Relaxed crystal structures

NiTi2Te5 (P63/mmc), relaxed in r2SCAN+rVV10:
{"group": "P6_3/mmc", "cell": {"a": 3.755, "c": 32.203}, "sites": [["Ni", "2a", 0, 0, 0], ["Ti", "4f", "1/3", "2/3", 0.6921], ["Te", "2c", "1/3", "2/3", 0.25], ["Te", "4f", "1/3", "2/3", 0.1389], ["Te", "4f", "1/3", "2/3", 0.5411]]}

NiTi2Te5 (P-3m1), relaxed in r2SCAN+rVV10:
{"group": "P-3m1", "cell": {"a": 3.826, "c": 31.165}, "sites": [["Ni", "1a", 0, 0, 0], ["Ni", "1b", 0, 0, 0.5], ["Ti", "2c", 0, 0, 0.0997], ["Ti", "2c", 0, 0, 0.3088], ["Te", "2d", "1/3", "2/3", 0.0456], ["Te", "2d", "1/3", "2/3", 0.8468], ["Te", "2d", "1/3", "2/3", 0.2554], ["Te", "2d", "1/3", "2/3", 0.6372], ["Te", "2d", "1/3", "2/3", 0.4588]]}

NiTi2Te4 (P-3m1), relaxed in r2SCAN+rVV10:
{"group": "P-3m1", "cell": {"a": 3.834, "c": 12.687}, "sites": [["Ni", "1a", 0, 0, 0], ["Ti", "2c", 0, 0, 0.2442], ["Te", "2d", "1/3", "2/3", 0.1116], ["Te", "2d", "1/3", "2/3", 0.6248]]}

NiTi2Te5 (Cmcm), relaxed in r2SCAN+rVV10:
{"group": "Cmcm", "cell": {"a": 3.746, "b": 14.291, "c": 15.879}, "sites": [["Ti", "8f", 0, 0.2354, 0.1036], ["Ni", "4c", 0, 0.7289, 0.25], ["Te", "8f", 0, 0.601, 0.147], ["Te", "8f", 0, 0.134, 0.9551], ["Te", "4c", 0, 0.3425, 0.25]]}

NiTi2Te5 (C2/m), relaxed in r2SCAN+rVV10:
{"group": "C2/m", "cell": {"a": 14.299, "b": 3.814, "c": 14.636, "beta": 92.39}, "sites": [["Ni", "2a", 0, 0, 0], ["Ni", "2c", 0, 0, 0.5], ["Ti", "4i", 0.2026, 0, 0.0934], ["Ti", "4i", 0.3917, 0, 0.7093], ["Te", "4i", 0.1582, 0, 0.9077], ["Te", "4i", 0.3797, 0, 0.5202], ["Te", "4i", 0.5602, 0, 0.1107], ["Te", "4i", 0.7552, 0, 0.7148], ["Te", "4i", 0.9731, 0, 0.3231]]}

NiTi2Te5 (P-3m1), relaxed in r2SCAN+rVV10:
{"group": "P-3m1", "cell": {"a": 3.779, "c": 33.626}, "sites": [["Ni", "2d", "1/3", "2/3", 0.0204], ["Ti", "2c", 0, 0, 0.2042], ["Ti", "2c", 0, 0, 0.4013], ["Te", "2d", "1/3", "2/3", 0.9451], ["Te", "2d", "1/3", "2/3", 0.1533], ["Te", "2d", "1/3", "2/3", 0.7456], ["Te", "2d", "1/3", "2/3", 0.3507], ["Te", "2d", "1/3", "2/3", 0.5482]]}

NiTi2Te5 (Pm), relaxed in r2SCAN+rVV10:
{"group": "Pm", "cell": {"a": 6.527, "b": 7.689, "c": 32.581, "beta": 88.65}, "sites": [["Ti", "2c", 0, 0.2891, 0], ["Ti", "2c", 0.4988, 0.2106, 0], ["Ni", "1a", 0.1348, 0, 0.0253], ["Ni", "1a", 0.8679, 0, 0.9735], ["Ni", "1b", 0.357, 0.5, 0.0249], ["Ni", "1b", 0.6386, 0.5, 0.9738], ["Te", "2c", 0.2415, 0.2505, 0.0688], ["Te", "2c", 0.7576, 0.2501, 0.9304], ["Te", "1a", 0.7448, 0, 0.0479], ["Te", "1b", 0.7425, 0.5, 0.0479], ["Te", "1a", 0.257, 0, 0.9512], ["Te", "1b", 0.2531, 0.5, 0.951], ["Te", "1a", 0.3903, 0, 0.1641], ["Te", "1b", 0.3896, 0.5, 0.1641], ["Te", "2c", 0.8849, 0.2501, 0.1632], ["Ti", "1a", 0.0461, 0, 0.2151], ["Ti", "1b", 0.0457, 0.5, 0.2152], ["Ti", "2c", 0.546, 0.25, 0.2162], ["Te", "1a", 0.7065, 0, 0.2675], ["Te", "1b", 0.7063, 0.5, 0.2675], ["Te", "2c", 0.2038, 0.2499, 0.267], ["Te", "1a", 0.3567, 0, 0.3658], ["Te", "1b", 0.3567, 0.5, 0.3658], ["Te", "2c", 0.857, 0.25, 0.3659], ["Ti", "1a", 0.0157, 0, 0.4175], ["Ti", "1b", 0.0157, 0.5, 0.4175], ["Ti", "2c", 0.5157, 0.25, 0.4175], ["Te", "1a", 0.6745, 0, 0.4693], ["Te", "1b", 0.6744, 0.5, 0.4693], ["Te", "2c", 0.1747, 0.25, 0.4693], ["Te", "1a", 0.3265, 0, 0.5673], ["Te", "1b", 0.3266, 0.5, 0.5673], ["Te", "2c", 0.826, 0.2499, 0.5672], ["Ti", "1a", 0.9849, 0, 0.6185], ["Ti", "1b", 0.9849, 0.5, 0.6184], ["Ti", "2c", 0.4851, 0.2501, 0.6186], ["Te", "1a", 0.6439, 0, 0.6709], ["Te", "1b", 0.6441, 0.5, 0.6708], ["Te", "2c", 0.1437, 0.2501, 0.6703], ["Te", "1a", 0.2877, 0, 0.7623], ["Te", "1b", 0.2889, 0.5, 0.7621], ["Te", "2c", 0.7936, 0.2496, 0.7631], ["Ni", "1a", 0.9509, 0, 0.8037], ["Ni", "1b", 0.9511, 0.5, 0.8033], ["Ni", "2c", 0.4503, 0.2501, 0.8011], ["Te", "1a", 0.6038, 0, 0.8419], ["Te", "1b", 0.605, 0.5, 0.8413], ["Te", "2c", 0.1156, 0.2507, 0.8432]]}

NiTi2Te5 (P21/m), relaxed in r2SCAN+rVV10:
{"group": "P2_1/m", "cell": {"a": 6.598, "b": 3.744, "c": 16.7, "beta": 88.34}, "sites": [["Ti", "2e", 0.9692, 0.25, 0.3027], ["Ti", "2e", 0.9912, 0.75, 0.1], ["Ni", "2e", 0.9876, 0.75, 0.4434], ["Te", "2e", 0.2322, 0.25, 0.4307], ["Te", "2e", 0.2328, 0.75, 0.2309], ["Te", "2e", 0.6956, 0.75, 0.3543], ["Te", "2e", 0.7283, 0.25, 0.1639], ["Te", "2e", 0.2531, 0.25, 0.033]]}

NiTi2Te5 (C2/m), relaxed in r2SCAN+rVV10:
{"group": "C2/m", "cell": {"a": 33.523, "b": 3.75, "c": 9.583, "beta": 135.21}, "sites": [["Ni", "4i", 0.5522, 0, 0.1056], ["Ti", "4i", 0.6012, 0, -0.0117], ["Ti", "4i", 0.201, 0, -0.0004], ["Te", "4i", 0.5166, 0, 0.261], ["Te", "4i", 0.1214, 0, 0.2564], ["Te", "4i", 0.7177, 0, 0.2493], ["Te", "4i", 0.3172, 0, 0.2529], ["Te", "4i", 0.9163, 0, 0.2586]]}

NiTi2Te5 (P-3m1), relaxed in r2SCAN+rVV10:
{"group": "P-3m1", "cell": {"a": 3.788, "c": 32.011}, "sites": [["Ti", "1a", 0, 0, 0], ["Ti", "1b", 0, 0, 0.5], ["Ni", "2c", 0, 0, 0.0999], ["Ti", "2c", 0, 0, 0.2943], ["Te", "2d", "1/3", "2/3", 0.0535], ["Te", "2d", "1/3", "2/3", 0.8583], ["Te", "2d", "1/3", "2/3", 0.2413], ["Te", "2d", "1/3", "2/3", 0.6529], ["Te", "2d", "1/3", "2/3", 0.4471]]}

NiTe (P-3m1), relaxed in r2SCAN+rVV10:
{"group": "P-3m1", "cell": {"a": 3.779, "c": 7.101}, "sites": [["Ni", "2d", "1/3", "2/3", 0.096], ["Te", "2d", "1/3", "2/3", 0.7394]]}

NiTi2Te5 (R-3m), relaxed in r2SCAN+rVV10:
{"group": "R-3m", "cell": {"a": 3.871, "c": 190.116}, "sites": [["Ni", "6c", 0, 0, 0.0139], ["Ni", "6c", 0, 0, 0.1106], ["Ti", "6c", 0, 0, 0.0451], ["Ti", "6c", 0, 0, 0.0791], ["Ti", "6c", 0, 0, 0.4488], ["Ti", "6c", 0, 0, 0.4829], ["Te", "6c", 0, 0, 0.124], ["Te", "6c", 0, 0, 0.1583], ["Te", "6c", 0, 0, 0.1925], ["Te", "6c", 0, 0, 0.2286], ["Te", "6c", 0, 0, 0.263], ["Te", "6c", 0, 0, 0.297], ["Te", "6c", 0, 0, 0.3262], ["Te", "6c", 0, 0, 0.354], ["Te", "6c", 0, 0, 0.3871], ["Te", "6c", 0, 0, 0.4211]]}
